Relaxed structures: CaLa on amorphous HfSiO4

The learned potential PET-MAD made the oxide and the electrode by melting and quenching. DFT then relaxed the atoms toward forces of 0.1 eV/Å.

A periodic stack of oxide and electrode (Ca15Hf19La15O76Si19), relaxed in r2SCAN:
144
Lattice="10.5 0 0 0 10.5 0 0 0 25.4208" pbc="T T T"
Hf 6.261 3.703 0.119
O 6.62 1.566 0.165
O 4.436 0.438 0.317
O 9.709 1.04 0.326
Si 4.419 6.037 0.348
O 9.421 8.663 0.276
O 6.534 9.444 0.728
O 5.792 6.818 0.827
O 4.414 4.358 0.942
Hf 2.584 0.418 1.145
Si 5.893 0.411 1.075
O 2.419 8.816 1.138
O 9.709 6.458 1.423
Si 6.209 8.107 1.664
O 1.081 4.294 1.811
O 3.381 6.261 1.796
Si 9.75 1.107 1.941
O 6.989 4.288 2.091
O 0.743 0.532 2.421
O 2.809 2.027 2.409
Hf 2.987 4.08 2.399
Hf 9.793 4.554 2.363
O 8.769 10.417 2.444
O 9.436 2.59 2.466
O 7.543 7.834 2.516
Hf 9.311 8.527 2.493
O 5.796 0.712 2.63
O 4.976 8.557 2.61
Hf 2.958 7.849 2.913
O 3.121 9.991 3.189
O 0.896 8.042 3.399
Si 6.19 4.541 3.504
O 4.798 3.641 3.594
O 5.856 6.13 3.749
O 2.39 4.883 4.137
Hf 1.963 0.876 4.191
O 9.917 5.266 4.204
Hf 5.06 10.19 4.153
O 9.322 8.807 4.588
O 3.765 7.5 4.748
O 6.85 3.969 4.891
Si 0.376 8.476 4.911
O 3.777 1.106 5.032
O 1.379 2.56 5.008
Si 5.344 7.11 4.972
O 6.073 8.585 5.077
O 6.266 0.864 5.305
Si 2.12 3.945 5.412
O 1.224 9.78 5.421
Hf 5.266 2.64 5.493
Si 10.271 5.657 5.738
O 0.441 7.169 5.883
Ca 7.765 9.826 6.1
O 3.499 3.74 6.232
O 5.561 6.22 6.321
O 0.968 4.683 6.377
O 9.003 5.577 6.731
Hf 7.011 5.012 7.131
O 6.066 3.224 7.22
Ca 3.667 5.727 7.651
Ca 1.764 9.777 7.804
Ca 0.457 3.12 8.399
Ca 9.52 6.885 8.812
Ca 5.445 9.46 9.419
La 5.516 2.868 9.527
Ca 9.039 0.053 10.278
La 6.192 6.183 10.349
La 2.479 7.426 10.974
La 2.463 0.389 11.365
La 8.698 4.205 11.389
La 2.145 4.002 11.553
La 9.625 7.612 12.7
La 6.127 0.801 12.769
La 6.415 7.844 12.93
La 6.149 4.127 13.223
Ca 10.093 1.802 13.503
La 3.275 6.986 13.785
La 1.294 9.194 14.406
Ca 3.347 2.256 14.763
Ca 0.273 4.939 15.037
La 8.129 10.238 15.16
Ca 7.509 6.568 16.062
La 7.091 2.482 16.283
Ca 4.659 9.693 16.389
La 0.417 1.296 17.445
Ca 3.611 5.2 17.524
Ca 1.096 7.673 17.756
Si 4.011 2.016 17.893
O 4.817 3.461 18.468
O 2.457 2.217 18.568
Si 4.398 7.759 18.781
O 5.168 9.242 18.754
Ca 7.466 9.67 18.837
O 1.857 5.897 18.957
O 4.682 1.196 19.311
O 5.401 6.569 19.491
O 0.047 1.653 19.896
O 7.546 2.762 19.997
Hf 5.571 2.848 20.275
O 3.594 8.2 20.296
Si 1.387 5.5 20.44
Hf 1.978 2.177 20.564
O 1.083 3.963 20.687
Hf 4.578 10.198 20.663
O 8.405 0.117 20.972
O 2.618 0.211 20.96
Hf 9.003 2.054 21.047
Si 5.904 6.212 20.99
O 0.161 6.423 20.978
O 7.464 6.395 21.144
O 6.344 9.085 21.078
O 5.645 4.63 21.321
O 3.713 3.026 21.357
O 2.706 5.82 21.479
O 5.79 1.234 21.598
Si 3.323 7.335 21.661
Si 7.655 9.498 21.907
O 4.841 6.848 22.121
Hf 9.115 6.361 22.18
O 9.071 4.136 22.297
O 8.681 8.366 22.394
O 2.324 8.239 22.48
O 1.365 1.824 22.568
Hf 4.163 4.41 22.869
O 4.193 10.257 22.937
Hf 2.083 10.216 22.995
O 8.841 1.796 23.186
O 0.166 9.985 23.38
O 7.25 10.19 23.384
Hf 5.594 0.926 23.578
Si 9.132 3.335 23.725
O 5.281 2.89 23.777
O 2.594 3.832 23.892
Si 1.502 2.657 23.967
O 9.257 6.356 24.164
O 0.11 3.358 24.399
O 5.27 5.265 24.422
Hf 9.12 10.304 24.381
O 8.069 3.877 24.807
O 3.538 7.062 24.811
O 1.989 1.377 24.894
O 1.039 7.251 25.011
Si 2.362 8.239 24.959
Si 9.988 7.117 25.356

A periodic stack of oxide and electrode (Ca15Hf19La15O76Si19), relaxed in r2SCAN:
144
Lattice="10.5 0 0 0 10.5 0 0 0 25.3593" pbc="T T T"
O 9.487 3.436 0.002
O 4.272 9.737 0.038
O 2.129 3.058 0.269
Si 9.291 8.811 0.286
O 1.828 0.242 0.615
O 8.909 10.389 0.58
Hf 7.737 3.992 0.679
O 6.004 7.483 0.69
Hf 0.401 4.317 1.005
O 4.579 1.593 1.127
O 2.954 7.713 1.179
O 7.455 2.07 1.632
O 9.154 7.929 1.623
Si 7.958 0.499 1.72
Hf 2.411 1.68 1.742
O 9.05 5.062 1.846
Hf 5.099 8.875 1.83
O 6.032 4.298 1.986
O 6.584 10.203 2.042
O 0.965 6.066 2.3
O 0.675 2.735 2.369
Si 2.326 6.977 2.503
Hf 5.536 2.401 2.8
O 3.663 9.992 2.768
O 8.947 0.402 3.077
O 3.579 2.827 3.135
Hf 9.442 6.62 3.099
O 3.552 6.136 3.163
O 1.771 8.259 3.433
Hf 5.547 5.707 3.499
O 5.609 7.866 3.468
O 1.637 0.62 3.623
O 7.521 6.296 3.767
Si 2.482 9.699 3.83
Hf 10.482 1.949 4.119
O 9.054 8.396 4.276
O 5.165 1.301 4.444
O 8.759 2.881 4.417
O 6.175 3.724 4.461
Si 8.879 9.991 4.463
O 9.996 5.653 4.918
Hf 7 7.861 5.124
O 7.38 9.966 5.079
Hf 3.333 2.342 5.176
O 1.237 2.888 5.31
Si 7.484 3.218 5.343
O 9.896 0.349 5.384
O 2.951 9.568 5.376
O 5.403 6.308 5.468
O 3.422 4.117 5.964
Hf 3.75 7.675 5.962
Hf 5.772 0.36 6.245
Si 9.043 5.627 6.237
O 5.533 8.793 6.237
O 7.837 4.511 6.27
O 7.155 1.989 6.358
Hf 1.506 4.747 6.406
O 2.137 6.599 6.429
O 8.232 7.011 6.561
O 4.171 1.525 6.804
Ca 5.259 4.793 7.162
O 10.11 5.279 7.413
Ca 9.025 0.844 7.659
La 2.488 0.118 7.884
La 5.271 8.299 8.795
La 2.376 7.131 8.98
La 9.067 7.519 9.024
La 5.717 1.699 9.298
La 10.393 4.107 9.617
La 2.975 3.387 10.299
La 7.497 9.86 10.733
Ca 6.224 5.429 10.924
La 0.464 10.218 11.04
La 3.858 10.103 11.315
La 8.402 2.419 11.902
La 2.445 6.112 12.065
Ca 9.307 6.353 13.01
La 5.197 1.368 13.432
Ca 1.352 2.468 13.569
La 5.556 8.167 13.688
La 8.305 9.982 13.957
Ca 5.09 4.697 14.432
Ca 1.899 9.084 14.546
Ca 8.459 2.945 15.588
Ca 1.571 5.313 16.134
Ca 7.89 6.891 16.575
Ca 6.209 0.015 17.081
Ca 2.875 1.686 17.213
Ca 10.083 9.994 17.32
O 2.865 3.977 17.911
Ca 5.212 3.982 18.079
Ca 3.293 8.424 18.17
O 0.529 4.863 18.341
O 8.905 6.53 18.779
O 8.557 3.961 19.071
Si 1.925 4.387 19.142
Si 9.645 5.148 19.187
O 9.081 9.745 19.333
O 6.65 0.254 19.397
O 6.256 3.058 19.855
O 2.58 5.639 19.953
Hf 8.128 7.991 20.008
Si 8.106 0.26 20.136
Hf 5.063 1.24 20.207
O 1.625 3.189 20.178
Si 7.809 3.161 20.304
O 8.628 1.743 20.365
O 2.42 8.163 20.406
O 10.218 5.132 20.685
O 6.412 7.331 20.81
Si 2.533 6.724 21.17
O 9.472 7.506 21.341
O 3.89 2.705 21.429
Hf 2.751 9.895 21.442
O 7.852 9.811 21.472
Si 2.222 2.571 21.565
O 1.727 1.053 21.683
O 7.998 3.869 21.721
O 4.746 10.015 21.65
Si 10.18 6.179 21.919
O 3.998 6.651 21.894
O 6.27 1.544 22.048
Si 5.598 6.766 22.075
O 1.284 6.46 22.187
O 6.174 5.287 22.483
Hf 6.369 10.213 22.769
O 1.761 3.405 22.881
Hf 5.202 3.108 23.03
Si 7.715 4.765 23.097
O 9.187 5.565 23.055
O 2.601 9.101 23.223
O 6.018 7.743 23.362
O 4.27 1.588 23.928
O 7.045 3.504 24.047
O 3.917 4.292 23.998
Si 2.348 4.025 24.283
O 8.117 8.35 24.582
O 6.402 0.396 24.652
O 7.399 5.747 24.687
Si 6.89 7.302 24.743
O 1.382 5.204 24.838
O 0.243 8.629 25.011
Si 4.882 0.718 25.134
Hf 2.177 9.031 25.118
